Relaxed structures from a DFT study of these cases:
- tetrakis(dimethylamido)hafnium adsorbed on a full inhibitor layer of 2,2,6,6-tetramethyl-3,5-heptanedione (enol) (bound by Hthd → C11H19O2* + ½ H2; 1.9 per nm²) on bare Ru(0001)
- the reaction Hf(NMe2)4 → C8H23HfN4* + H* (by C-H scission; Hf(NMe2)4 = tetrakis(dimethylamido)hafnium) at a full inhibitor layer of 2,2,6,6-tetramethyl-3,5-heptanedione (enol) (bound by Hthd → C11H19O2* + ½ H2; 1.9 per nm²) on bare Ru(0001)
- the reaction [C11H19O2]* + Hf(NMe2)4 → NMe2* + [C11H19O2]Hf(NMe2)3* (Hf(NMe2)4 = tetrakis(dimethylamido)hafnium) at a full inhibitor layer of 2,2,6,6-tetramethyl-3,5-heptanedione (enol) (bound by Hthd → C11H19O2* + ½ H2; 1.9 per nm²) on bare Ru(0001)
- the reaction Hf(NMe2)4 → Hf(NMe2)3* + NMe2* (Hf(NMe2)4 = tetrakis(dimethylamido)hafnium) at a full inhibitor layer of 2,2,6,6-tetramethyl-3,5-heptanedione (enol) (bound by Hthd → C11H19O2* + ½ H2; 1.9 per nm²) on bare Ru(0001)
- tetrakis(dimethylamido)hafnium adsorbed on a full inhibitor layer of 2,2,6,6-tetramethyl-3,5-heptanedione (enol) (bound by Hthd → C11H19O2* + ½ H2; 1.9 per nm²), less one molecule per cell, on bare Ru(0001)
- the reaction Hf(NMe2)4 → C8H23HfN4* + H* (by C-H scission; Hf(NMe2)4 = tetrakis(dimethylamido)hafnium) at a full inhibitor layer of 2,2,6,6-tetramethyl-3,5-heptanedione (enol) (bound by Hthd → C11H19O2* + ½ H2; 1.9 per nm²), less one molecule per cell, on bare Ru(0001)

They can include metastable forms and reference structures, such as a clean host or a free molecule. Learned potentials proposed many of the starting structures, and made any amorphous part.

A slab (C41H81HfN4O6Ru100), relaxed in r2SCAN+rVV10 with the first 50 atoms held:
233
Lattice="13.485 0 0 -6.7425 11.6784 0 0 0 32.5" pbc="T T F"
Ru 0 1.557 6
Ru 2.697 1.557 6
Ru 5.394 1.557 6
Ru 8.091 1.557 6
Ru 10.788 1.557 6
Ru -1.349 3.893 6
Ru 1.348 3.893 6
Ru 4.045 3.893 6
Ru 6.742 3.893 6
Ru 9.439 3.893 6
Ru -2.697 6.229 6
Ru 0 6.229 6
Ru 2.697 6.229 6
Ru 5.394 6.229 6
Ru 8.091 6.229 6
Ru -4.046 8.564 6
Ru -1.349 8.564 6
Ru 1.348 8.564 6
Ru 4.045 8.564 6
Ru 6.742 8.564 6
Ru -5.394 10.9 6
Ru -2.697 10.9 6
Ru 0 10.9 6
Ru 2.697 10.9 6
Ru 5.394 10.9 6
Ru 1.348 0.779 8.126
Ru 4.045 0.779 8.126
Ru 6.742 0.779 8.126
Ru 9.439 0.779 8.126
Ru 12.136 0.779 8.126
Ru 0 3.114 8.126
Ru 2.697 3.114 8.126
Ru 5.394 3.114 8.126
Ru 8.091 3.114 8.126
Ru 10.788 3.114 8.126
Ru -1.349 5.45 8.126
Ru 1.348 5.45 8.126
Ru 4.045 5.45 8.126
Ru 6.742 5.45 8.126
Ru 9.439 5.45 8.126
Ru -2.697 7.786 8.126
Ru 0 7.786 8.126
Ru 2.697 7.786 8.126
Ru 5.394 7.786 8.126
Ru 8.091 7.786 8.126
Ru -4.046 10.121 8.126
Ru -1.349 10.121 8.126
Ru 1.348 10.121 8.126
Ru 4.045 10.121 8.126
Ru 6.742 10.121 8.126
Ru 2.689 1.555 10.243
Ru 5.382 1.566 10.234
Ru 8.085 1.56 10.238
Ru 4.059 3.884 10.243
Ru 6.738 3.892 10.232
Ru -2.686 6.235 10.239
Ru -0.001 6.23 10.231
Ru -4.042 8.562 10.246
Ru 1.356 8.572 10.244
Ru 4.048 8.563 10.221
Ru 6.735 8.566 10.245
Ru -5.391 10.894 10.236
Ru 2.701 10.893 10.244
Ru -0.013 1.559 10.291
Ru 10.806 1.553 10.283
Ru -1.343 3.904 10.275
Ru 1.337 3.88 10.277
Ru 9.452 3.898 10.259
Ru 2.705 6.223 10.257
Ru 5.398 6.222 10.253
Ru 8.093 6.225 10.265
Ru -1.349 8.558 10.251
Ru -2.698 10.889 10.254
Ru 0.004 10.893 10.252
Ru 5.39 10.899 10.275
Ru 4.002 0.736 12.307
Ru 1.359 0.771 12.303
Ru 6.716 0.801 12.256
Ru 9.405 0.786 12.279
Ru 2.707 3.124 12.298
Ru 10.787 3.112 12.322
Ru 8.101 3.156 12.259
Ru 4.06 5.445 12.281
Ru 1.377 5.472 12.272
Ru 6.753 5.461 12.288
Ru 9.434 5.492 12.293
Ru -2.712 7.806 12.29
Ru 0 7.8 12.273
Ru 2.703 7.768 12.272
Ru 5.373 7.751 12.297
Ru 8.1 7.754 12.286
Ru -4.052 10.097 12.278
Ru -1.314 10.129 12.344
Ru 1.352 10.07 12.276
Ru 6.796 10.115 12.318
Ru 12.113 0.718 12.389
Ru 5.363 3.05 12.431
Ru 0.007 3.165 12.409
Ru 4.048 10.099 12.448
Ru -1.328 5.492 12.484
H 1.452 2.238 13.367
H 8.383 0.403 14.022
O 6.299 1.999 14.071
O 11.718 0.215 14.404
C 5.01 2.09 14.446
O -0.048 3.865 14.412
C 4.594 9.422 14.425
C 4.127 10.873 14.447
C 4.178 0.844 14.483
O 10.722 3.154 14.453
C -0.515 5.105 14.493
C -2.005 5.37 14.518
H 1.879 6.989 14.546
O 6.9 9.865 14.453
O -1.097 10.624 14.474
H 1.597 9.619 14.559
H 2.142 5.236 14.684
H 9.63 1.51 14.79
H 6.24 4.444 14.821
H 4.573 5.005 14.785
H 3.217 1.076 14.922
H -0.41 7.912 14.895
H 3.86 8.766 14.866
C 5.915 9.249 14.94
C 8.956 0.67 14.952
C 10.718 4.273 15.022
H -2.24 6.323 14.965
C -2.052 11.268 14.988
H 6.729 6.659 15.104
H -2.642 8.698 15.118
H -4.207 9.521 15.074
H 2.701 3.318 15.192
H 8.214 5.093 15.175
C 1.739 6.116 15.196
H 8.254 3.343 15.349
C 5.305 4.445 15.379
H 8.072 7.754 15.388
C 2.947 11.113 15.427
C 1.944 9.976 15.545
H 8.155 0.969 15.632
C 0.266 5.945 15.552
C 4.802 3.036 15.656
C -3.343 9.292 15.707
C -0.294 7.332 15.823
C 7.17 7.337 15.836
C 8.448 4.283 15.866
H 0.692 2.438 15.966
C 3.338 3.161 16.07
H 2.337 6.275 16.1
H 4.462 7.087 16.051
H 2.338 9.111 16.083
H 1.06 10.332 16.075
C 6.169 8.428 16.206
C -2.688 10.578 16.214
H -0.457 1.019 16.298
C 9.904 4.373 16.312
H 5.46 4.978 16.321
H -1.25 7.317 16.345
H -4.58 11.674 16.321
H 6.672 2.328 16.519
H -3.639 6.542 16.485
H 0.414 7.87 16.457
H 2.971 2.283 16.599
H -3.691 8.703 16.561
C 0.184 1.81 16.687
H 9.907 2.253 16.726
H 3.223 4.027 16.726
H 7.785 4.357 16.732
H 7.441 6.768 16.728
H -0.799 9.632 16.709
H 11.044 0.475 16.755
C 5.623 2.412 16.799
H 0.96 4.331 16.816
C 4.926 7.755 16.779
H 7.626 9.892 16.843
C 3.544 11.374 16.816
C 0.198 5.112 16.853
H 5.256 1.414 17.038
H -0.772 4.631 16.972
C -3.743 11.384 16.961
C 10.096 5.672 17.091
H 4.179 8.473 17.12
C 10.225 3.173 17.203
C -1.565 10.223 17.199
H 4.001 10.47 17.219
C 6.777 9.358 17.259
H 3.416 0.598 17.428
H 11.298 3.092 17.393
H 9.504 0.016 17.511
H -2.373 5.793 17.467
H 5.22 7.153 17.644
H 6.04 10.088 17.598
H -1.097 11.118 17.619
H 5.556 3.025 17.698
H 0.388 5.762 17.71
H -4.14 10.759 17.765
N 0.302 2.048 17.973
H 9.421 5.668 17.952
H -1.984 9.64 18.024
H 7.109 8.774 18.123
H 9.7 3.271 18.158
H 4.468 5.076 18.324
H 2.551 6.806 18.452
H 13.246 0.144 18.745
H 11.918 1.325 18.675
C -0.499 1.197 18.868
H -1.671 3.988 19.208
H 4.286 3.608 19.295
C 4.049 4.672 19.257
N 2.618 4.88 19.349
Hf 1.281 3.342 19.438
C 2.312 6.296 19.398
H 1.908 0.305 19.602
H 1.254 6.458 19.611
H -0.321 1.463 19.92
H 4.575 5.168 20.089
C -1.499 4.384 20.21
H -1.8 5.442 20.198
H 2.895 6.795 20.187
H 3.503 0.324 20.348
C 2.462 0.657 20.472
N 2.389 2.101 20.593
N -0.112 4.236 20.596
H -2.177 3.855 20.897
H 2.058 0.153 21.363
H 4.219 2.22 21.637
C 3.178 2.562 21.72
H 3.189 3.652 21.765
C 0.144 4.79 21.907
H -0.128 5.855 21.948
H 1.202 4.709 22.164
H 2.784 2.181 22.674
H -0.433 4.275 22.688

A slab (C41H81HfN4O6Ru100, net moment 0.6 μB), relaxed in r2SCAN+rVV10 with the first 50 atoms held:
233
Lattice="13.485 0 0 -6.7425 11.6784 0 0 0 32.5" pbc="T T F"
Ru 0 1.557 6
Ru 2.697 1.557 6
Ru 5.394 1.557 6
Ru 8.091 1.557 6
Ru 10.788 1.557 6
Ru -1.349 3.893 6
Ru 1.348 3.893 6
Ru 4.045 3.893 6
Ru 6.742 3.893 6
Ru 9.439 3.893 6
Ru -2.697 6.229 6
Ru 0 6.229 6
Ru 2.697 6.229 6
Ru 5.394 6.229 6
Ru 8.091 6.229 6
Ru -4.046 8.564 6
Ru -1.349 8.564 6
Ru 1.348 8.564 6
Ru 4.045 8.564 6
Ru 6.742 8.564 6
Ru -5.394 10.9 6
Ru -2.697 10.9 6
Ru 0 10.9 6
Ru 2.697 10.9 6
Ru 5.394 10.9 6
Ru 1.348 0.779 8.126
Ru 4.045 0.779 8.126
Ru 6.742 0.779 8.126
Ru 9.439 0.779 8.126
Ru 12.136 0.779 8.126
Ru 0 3.114 8.126
Ru 2.697 3.114 8.126
Ru 5.394 3.114 8.126
Ru 8.091 3.114 8.126
Ru 10.788 3.114 8.126
Ru -1.349 5.45 8.126
Ru 1.348 5.45 8.126
Ru 4.045 5.45 8.126
Ru 6.742 5.45 8.126
Ru 9.439 5.45 8.126
Ru -2.697 7.786 8.126
Ru 0 7.786 8.126
Ru 2.697 7.786 8.126
Ru 5.394 7.786 8.126
Ru 8.091 7.786 8.126
Ru -4.046 10.121 8.126
Ru -1.349 10.121 8.126
Ru 1.348 10.121 8.126
Ru 4.045 10.121 8.126
Ru 6.742 10.121 8.126
Ru 5.385 1.557 10.244
Ru 8.082 1.556 10.25
Ru 4.045 3.895 10.228
Ru 6.748 3.899 10.249
Ru -2.688 6.232 10.239
Ru -0.008 6.227 10.237
Ru 2.698 6.228 10.245
Ru 5.397 6.234 10.243
Ru -1.351 8.551 10.244
Ru 1.348 8.573 10.239
Ru 4.047 8.558 10.21
Ru 6.735 8.564 10.244
Ru -5.384 10.9 10.237
Ru 2.696 10.898 10.247
Ru 2.702 1.548 10.264
Ru 10.806 1.549 10.283
Ru -0.012 1.556 10.296
Ru -1.346 3.906 10.272
Ru 1.335 3.881 10.265
Ru 9.447 3.895 10.252
Ru 8.098 6.229 10.267
Ru -4.039 8.574 10.255
Ru -2.694 10.91 10.255
Ru -0.01 10.909 10.258
Ru 5.393 10.9 10.268
Ru 1.358 0.767 12.31
Ru 6.688 0.805 12.316
Ru 9.395 0.782 12.289
Ru 2.704 3.129 12.289
Ru 10.787 3.098 12.314
Ru 5.377 3.153 12.268
Ru 8.091 3.153 12.272
Ru 1.374 5.47 12.27
Ru 4.043 5.467 12.265
Ru 6.759 5.464 12.277
Ru 9.428 5.471 12.296
Ru -2.712 7.79 12.292
Ru -0.011 7.787 12.27
Ru 2.685 7.773 12.261
Ru 5.366 7.764 12.313
Ru 8.116 7.767 12.284
Ru -4.03 10.124 12.283
Ru -1.327 10.086 12.335
Ru 1.341 10.072 12.274
Ru 6.805 10.1 12.315
Ru 12.118 0.695 12.399
Ru -0.004 3.158 12.395
Ru 4.038 10.095 12.392
Ru 4.023 0.832 12.49
Ru -1.34 5.474 12.521
H 1.45 2.242 13.342
H 8.489 0.398 14.034
O 6.224 1.05 14.309
C 4.586 9.252 14.321
O 11.774 0.044 14.411
O 10.73 3.053 14.422
O -0.096 3.723 14.404
H 1.524 9.603 14.412
O 6.908 9.629 14.428
C 4.164 10.722 14.413
C 3.909 0.229 14.55
C 4.935 1.324 14.491
H 4.681 4.282 14.457
C -0.533 4.969 14.516
H 1.928 6.682 14.462
O -1.386 10.052 14.497
H 6.32 3.601 14.627
C -2.015 5.26 14.569
H 2.131 4.931 14.743
H 3.819 8.611 14.728
C 5.901 8.959 14.811
H 9.806 1.368 14.869
H 6.688 6.243 14.913
H -0.359 7.75 14.908
H 2.993 0.56 15.02
C 9.079 0.571 14.977
H 2.672 2.839 15.074
C 5.362 3.748 15.135
C 10.727 4.138 15.051
H -2.235 6.196 15.059
C -2.306 10.684 15.069
C 1.761 5.864 15.179
H 8.018 7.355 15.199
H 8.169 4.67 15.265
H -4.346 9.02 15.329
H -2.814 8.153 15.425
C 1.906 9.87 15.418
C 2.979 10.945 15.387
H 8.372 2.939 15.483
C 4.747 2.432 15.576
C 0.293 5.768 15.56
H 4.415 6.697 15.562
C 7.114 6.939 15.643
H 8.286 0.868 15.664
C -0.217 7.17 15.83
H 2.244 8.937 15.874
C 3.299 2.709 15.963
C 8.495 3.905 15.97
H 5.541 4.406 15.99
C 6.086 8.006 16
C -3.496 8.799 15.978
H 1.043 10.234 15.98
H 0.6 2.309 16.127
H 2.367 6.08 16.065
H -0.415 0.769 16.314
C 9.954 4.136 16.374
H -1.154 7.169 16.385
C 4.809 7.273 16.403
H 0.517 7.696 16.445
C -2.811 10.102 16.393
H 6.569 1.745 16.548
H 3.251 3.637 16.538
H 7.381 6.381 16.543
H -4.717 11.176 16.507
H 2.864 1.916 16.571
H 9.672 6.274 16.557
H 10.453 2.049 16.691
H 11.14 0.074 16.811
C 0.164 1.565 16.776
C 5.529 1.937 16.806
H 0.934 4.133 16.841
H 4.031 7.946 16.768
H -0.826 9.328 16.806
C 3.546 11.075 16.806
H 7.848 3.94 16.851
C 0.224 4.957 16.867
H -3.86 8.279 16.867
H 7.467 9.417 16.905
H -0.771 4.545 17.028
C -3.851 10.941 17.131
H 5.1 1.017 17.202
C 10.042 5.443 17.151
H 5.044 6.572 17.209
C 6.59 8.841 17.184
H 3.868 10.102 17.183
C 10.424 2.975 17.256
C -1.631 9.83 17.331
H 3.302 0.194 17.522
H -2.427 5.675 17.473
H 5.816 9.532 17.523
H 2.782 11.464 17.487
H 5.502 2.695 17.59
H 11.421 3.151 17.665
H 0.485 5.608 17.703
H -1.238 10.757 17.753
H 9.416 5.368 18.046
H 6.849 8.18 18.017
H -4.206 10.361 17.987
N 0.291 1.655 18.1
H 9.727 2.856 18.092
H -1.959 9.193 18.158
H 4.184 4.623 18.327
H 6.545 11.312 18.523
H 11.945 0.787 18.733
H 2.426 6.382 18.839
C 13.022 0.64 18.854
H 4.02 3.051 19.115
C 3.825 4.12 19.237
H -0.961 4.579 19.316
N 2.416 4.362 19.472
Hf 1.2 2.746 19.697
C 2.161 5.764 19.711
H -0.249 0.704 19.93
H 1.107 5.938 19.939
H -4.959 11.26 19.983
H 4.443 4.479 20.076
H 11.219 3.912 20.297
C -1.242 4.311 20.341
H -3.28 11.395 20.506
H 2.752 6.137 20.562
C 2.43 0.01 20.748
N 2.291 1.449 20.804
N -0.308 3.352 20.898
H -1.269 5.243 20.926
H 4.216 1.792 21.628
H -4.567 11.224 21.712
C 3.158 2.016 21.825
H 3.049 3.104 21.869
H 11.835 2.524 22.305
C -0.649 2.979 22.251
H 0.072 2.258 22.64
H 2.914 1.615 22.818
H -0.655 3.851 22.922

A slab (C30H62HfN4O4Ru100), relaxed in r2SCAN+rVV10 with the first 50 atoms held:
201
Lattice="13.485 0 0 -6.7425 11.6784 0 0 0 27.5" pbc="T T F"
Ru 0 1.557 6
Ru 2.697 1.557 6
Ru 5.394 1.557 6
Ru 8.091 1.557 6
Ru 10.788 1.557 6
Ru -1.349 3.893 6
Ru 1.348 3.893 6
Ru 4.045 3.893 6
Ru 6.742 3.893 6
Ru 9.439 3.893 6
Ru -2.697 6.229 6
Ru 0 6.229 6
Ru 2.697 6.229 6
Ru 5.394 6.229 6
Ru 8.091 6.229 6
Ru -4.046 8.564 6
Ru -1.349 8.564 6
Ru 1.348 8.564 6
Ru 4.045 8.564 6
Ru 6.742 8.564 6
Ru -5.394 10.9 6
Ru -2.697 10.9 6
Ru 0 10.9 6
Ru 2.697 10.9 6
Ru 5.394 10.9 6
Ru 1.348 0.779 8.126
Ru 4.045 0.779 8.126
Ru 6.742 0.779 8.126
Ru 9.439 0.779 8.126
Ru 12.136 0.779 8.126
Ru 0 3.114 8.126
Ru 2.697 3.114 8.126
Ru 5.394 3.114 8.126
Ru 8.091 3.114 8.126
Ru 10.788 3.114 8.126
Ru -1.349 5.45 8.126
Ru 1.348 5.45 8.126
Ru 4.045 5.45 8.126
Ru 6.742 5.45 8.126
Ru 9.439 5.45 8.126
Ru -2.697 7.786 8.126
Ru 0 7.786 8.126
Ru 2.697 7.786 8.126
Ru 5.394 7.786 8.126
Ru 8.091 7.786 8.126
Ru -4.046 10.121 8.126
Ru -1.349 10.121 8.126
Ru 1.348 10.121 8.126
Ru 4.045 10.121 8.126
Ru 6.742 10.121 8.126
Ru -1.349 3.901 10.247
Ru 4.042 3.891 10.241
Ru 6.744 3.896 10.247
Ru 9.438 3.893 10.249
Ru -2.694 6.234 10.247
Ru 2.694 6.233 10.247
Ru 5.393 6.235 10.249
Ru 8.094 6.231 10.248
Ru -4.041 8.565 10.248
Ru 4.039 8.569 10.235
Ru 6.735 8.569 10.244
Ru -0.01 1.556 10.268
Ru 2.697 1.558 10.262
Ru 5.389 1.555 10.252
Ru 8.085 1.563 10.256
Ru 10.806 1.554 10.26
Ru 1.347 3.891 10.263
Ru -0.003 6.227 10.255
Ru -1.351 8.565 10.259
Ru 1.351 8.571 10.252
Ru -5.39 10.909 10.252
Ru -2.689 10.907 10.273
Ru -0.004 10.902 10.261
Ru 2.698 10.901 10.257
Ru 5.388 10.901 10.271
Ru 1.358 0.801 12.298
Ru 6.739 0.796 12.315
Ru 9.432 0.801 12.282
Ru -0.005 3.119 12.302
Ru 2.688 3.125 12.296
Ru 10.803 3.144 12.289
Ru 5.364 3.165 12.281
Ru 8.108 3.156 12.275
Ru -1.368 5.431 12.291
Ru 1.361 5.435 12.325
Ru 9.452 5.444 12.303
Ru 4.058 5.455 12.293
Ru 6.742 5.453 12.284
Ru 5.361 7.746 12.288
Ru -2.72 7.765 12.289
Ru 0.003 7.765 12.31
Ru 2.702 7.777 12.287
Ru 8.11 7.761 12.285
Ru -4.053 10.113 12.28
Ru -1.33 10.111 12.336
Ru 1.365 10.09 12.294
Ru 6.788 10.097 12.319
Ru 4.029 0.803 12.403
Ru 12.149 0.758 12.384
Ru 4.027 10.127 12.456
H 8.947 1.365 14.253
H 1.265 5.251 14.321
H -0.477 7.192 14.271
O 11.951 0.235 14.376
O 6.557 1.058 14.401
O 6.857 9.653 14.414
C 4.507 9.556 14.515
O -1.427 10.153 14.466
H 1.366 10.613 14.511
C 4.233 11.018 14.487
C 4.219 0.583 14.636
H 6.13 4.227 14.598
C 5.398 1.433 14.771
H 6.632 6.365 14.83
H 3.701 8.982 14.946
C 5.817 9.102 14.88
H 3.677 3.668 14.95
C -2.274 10.886 15.028
H 3.35 1.013 15.113
H 2.238 6.539 15.112
H 7.939 7.503 15.134
H -4.438 9.177 15.117
C 9.523 1.249 15.2
H 10.413 1.874 15.151
H -0.442 3.298 15.216
H 7.393 3.184 15.265
H -2.465 4.523 15.266
C 1.517 5.742 15.325
H -2.899 8.326 15.264
H 9.748 5.721 15.429
C -0.19 7.393 15.357
H 0.516 8.23 15.352
C 6.423 3.635 15.475
H 4.338 6.792 15.504
C 1.869 10.625 15.493
C 3.131 11.477 15.483
H 1.026 2.394 15.556
C 7.057 7.041 15.576
C 5.362 2.591 15.791
H -1.119 7.701 15.832
C -3.606 8.966 15.792
H 2.066 9.596 15.797
H -0.556 1.694 15.941
C 4.008 3.28 15.921
H 1.998 4.942 15.89
H 8.841 1.635 15.962
C 0.023 2.626 15.953
C 10.262 4.904 15.963
N 0.334 6.21 15.96
C 6.014 8.074 16.004
H 9.527 4.1 16.12
H -4.862 11.356 16.15
H 1.14 11.045 16.191
H 3.23 2.627 16.318
H 6.528 4.32 16.319
C -2.967 10.277 16.252
H 7.375 6.448 16.437
C 4.739 7.319 16.375
H 4.106 4.126 16.607
H -3.992 8.42 16.656
H 3.964 7.968 16.79
H 11.458 0.261 16.91
H -1.042 9.454 16.88
C -4.05 11.165 16.858
C 3.759 11.413 16.888
H 7.436 9.398 16.972
H 6.684 1.411 17.074
C 5.729 1.939 17.14
H 4.982 6.571 17.134
H 3.088 0.443 17.2
N -2.624 5.351 17.205
C 6.534 8.849 17.227
H 3.917 10.377 17.191
N 0.087 3.242 17.267
C -1.886 9.988 17.311
Hf -0.609 5.144 17.445
H 4.961 1.24 17.467
H 9.833 0.201 17.617
H 5.794 9.559 17.597
H -4.476 10.664 17.73
H 9.282 6.635 17.781
H -1.511 10.905 17.766
H 5.818 2.721 17.898
H 1.689 2.08 18.006
H 6.765 8.143 18.029
H -2.323 9.371 18.101
C 9.87 5.786 18.16
H 0.086 1.414 18.332
C 0.653 2.354 18.254
H 9.152 4.983 18.396
H 1.057 7.555 18.81
H -3.143 6.104 19.093
H 0.667 2.825 19.24
N -0.134 5.897 19.256
C 0.649 7.035 19.678
H -1.314 4.32 20.002
H 1.489 6.734 20.32
H 0.043 7.752 20.251
C -0.71 5.164 20.365
H 0.06 4.748 21.031
H -1.374 5.795 20.975

A slab (C30H62HfN4O4Ru100), relaxed in r2SCAN+rVV10 with the first 50 atoms held:
201
Lattice="13.485 0 0 -6.7425 11.6784 0 0 0 27.5" pbc="T T F"
Ru 0 1.557 6
Ru 2.697 1.557 6
Ru 5.394 1.557 6
Ru 8.091 1.557 6
Ru 10.788 1.557 6
Ru -1.349 3.893 6
Ru 1.348 3.893 6
Ru 4.045 3.893 6
Ru 6.742 3.893 6
Ru 9.439 3.893 6
Ru -2.697 6.229 6
Ru 0 6.229 6
Ru 2.697 6.229 6
Ru 5.394 6.229 6
Ru 8.091 6.229 6
Ru -4.046 8.564 6
Ru -1.349 8.564 6
Ru 1.348 8.564 6
Ru 4.045 8.564 6
Ru 6.742 8.564 6
Ru -5.394 10.9 6
Ru -2.697 10.9 6
Ru 0 10.9 6
Ru 2.697 10.9 6
Ru 5.394 10.9 6
Ru 1.348 0.779 8.126
Ru 4.045 0.779 8.126
Ru 6.742 0.779 8.126
Ru 9.439 0.779 8.126
Ru 12.136 0.779 8.126
Ru 0 3.114 8.126
Ru 2.697 3.114 8.126
Ru 5.394 3.114 8.126
Ru 8.091 3.114 8.126
Ru 10.788 3.114 8.126
Ru -1.349 5.45 8.126
Ru 1.348 5.45 8.126
Ru 4.045 5.45 8.126
Ru 6.742 5.45 8.126
Ru 9.439 5.45 8.126
Ru -2.697 7.786 8.126
Ru 0 7.786 8.126
Ru 2.697 7.786 8.126
Ru 5.394 7.786 8.126
Ru 8.091 7.786 8.126
Ru -4.046 10.121 8.126
Ru -1.349 10.121 8.126
Ru 1.348 10.121 8.126
Ru 4.045 10.121 8.126
Ru 6.742 10.121 8.126
Ru -1.353 3.893 10.246
Ru 1.343 3.894 10.249
Ru 4.04 3.892 10.246
Ru 6.744 3.897 10.246
Ru 9.44 3.894 10.245
Ru 5.392 6.234 10.236
Ru -1.35 8.551 10.243
Ru 1.346 8.571 10.243
Ru 6.742 8.57 10.25
Ru -2.696 10.909 10.249
Ru 2.701 1.55 10.271
Ru -0.008 1.555 10.271
Ru 5.384 1.556 10.256
Ru 8.081 1.556 10.252
Ru 10.799 1.557 10.263
Ru -2.698 6.233 10.26
Ru 0.005 6.229 10.251
Ru 2.693 6.228 10.251
Ru 8.095 6.234 10.255
Ru -4.043 8.572 10.259
Ru 4.046 8.571 10.25
Ru -5.389 10.901 10.261
Ru -0.004 10.912 10.259
Ru 2.695 10.903 10.266
Ru 5.39 10.9 10.269
Ru 1.344 0.804 12.295
Ru 6.704 0.781 12.346
Ru 9.402 0.802 12.291
Ru 0.01 3.122 12.288
Ru 2.66 3.135 12.305
Ru 10.789 3.141 12.28
Ru 5.39 3.157 12.288
Ru 8.1 3.153 12.269
Ru 9.426 5.442 12.304
Ru -1.35 5.451 12.316
Ru 1.37 5.453 12.293
Ru 4.027 5.477 12.285
Ru 6.762 5.478 12.28
Ru 5.392 7.726 12.28
Ru -2.711 7.766 12.301
Ru 0.026 7.77 12.288
Ru 2.674 7.771 12.296
Ru 8.101 7.764 12.294
Ru -4.031 10.12 12.302
Ru -1.314 10.072 12.299
Ru 1.356 10.096 12.286
Ru 6.762 10.106 12.338
Ru 12.134 0.782 12.364
Ru 4.034 10.097 12.374
Ru 4.006 0.804 12.498
H 5.293 3.986 14.226
O 6.195 0.903 14.338
H 8.686 1.417 14.273
H -1.117 5.312 14.433
O -1.309 9.924 14.394
C 3.896 0.027 14.543
O 11.892 0.632 14.484
C 4.893 1.158 14.47
O 6.648 9.762 14.462
H 2.93 3.337 14.583
C 4.287 10.067 14.605
C 4.24 11.496 14.831
H 10.106 2.349 14.892
H 0.299 4.343 14.922
H 4.198 6.841 14.945
H 6.814 6.89 14.933
C 5.526 9.372 14.883
H 2.98 0.309 15.043
H -3.786 8.126 15.026
H 3.431 9.561 15.021
C -2.311 10.436 14.96
H 6.613 3.158 15.123
H 1.518 10.728 15.131
C 9.318 1.641 15.16
C 5.572 3.472 15.179
H 10.175 5.378 15.218
C -0.64 4.775 15.309
H 0.184 7.362 15.347
H 8.845 4.24 15.417
H -2.094 7.782 15.416
C 4.635 2.313 15.487
C 3.204 2.834 15.526
H -1.32 3.935 15.539
H 2.459 2.06 15.723
C 9.888 0.37 15.762
H 1.475 6.27 15.845
C -3.016 8.221 15.801
H 8.636 2.122 15.866
H 5.476 4.264 15.929
C 9.369 5.079 15.896
H 8.662 5.911 15.94
C 4.259 7.373 15.901
C 6.748 7.416 15.892
H 3.325 7.918 16.045
H 7.649 8.016 16.01
C 5.495 8.275 15.962
H -4.908 10.234 16.018
C 2 11.079 16.052
C 0.511 6.694 16.164
C -2.807 9.688 16.198
H 3.113 3.591 16.312
N -0.452 5.653 16.421
H 2.321 10.216 16.64
H 1.232 11.602 16.627
H 4.327 6.631 16.702
H 6.717 6.67 16.69
H -3.334 7.647 16.676
H -0.741 9.405 16.808
C -4.111 10.243 16.767
H 6.009 1.329 16.855
H 11.347 1.531 16.893
C 5.011 1.773 16.877
C 10.597 0.761 17.073
H 0.666 7.298 17.06
H -4.001 11.262 17.146
H 4.298 1.02 17.211
H 0.686 3.102 17.223
N 9.878 4.735 17.209
C -1.68 9.741 17.248
C 5.486 9.03 17.308
H 6.294 9.763 17.361
H 4.534 9.539 17.463
H 5.009 2.587 17.607
H -4.428 9.616 17.605
H -1.54 10.749 17.641
H 4.336 11.586 17.551
H 8.332 3.359 17.69
H 9.853 1.166 17.766
H 0.066 1.553 17.818
Hf -1.698 4.985 17.874
C 0.302 2.591 18.108
C 8.83 4.258 18.085
H 5.62 8.31 18.119
H -1.931 9.074 18.076
H 8.048 5.019 18.233
N -0.853 3.282 18.639
H 1.12 2.539 18.845
H 9.228 4.005 19.074
H -3.837 6.886 19.192
N -1.843 6.285 19.432
H 11.76 1.587 19.572
C -1.385 2.609 19.803
C -3.004 7.018 19.886
H 0.149 5.884 19.974
H -2.799 8.096 19.966
H 11.246 3.157 20.215
C -0.707 6.477 20.312
H -0.392 7.531 20.345
H -0.633 2.528 20.603
H -3.334 6.684 20.882
H -0.933 6.171 21.345
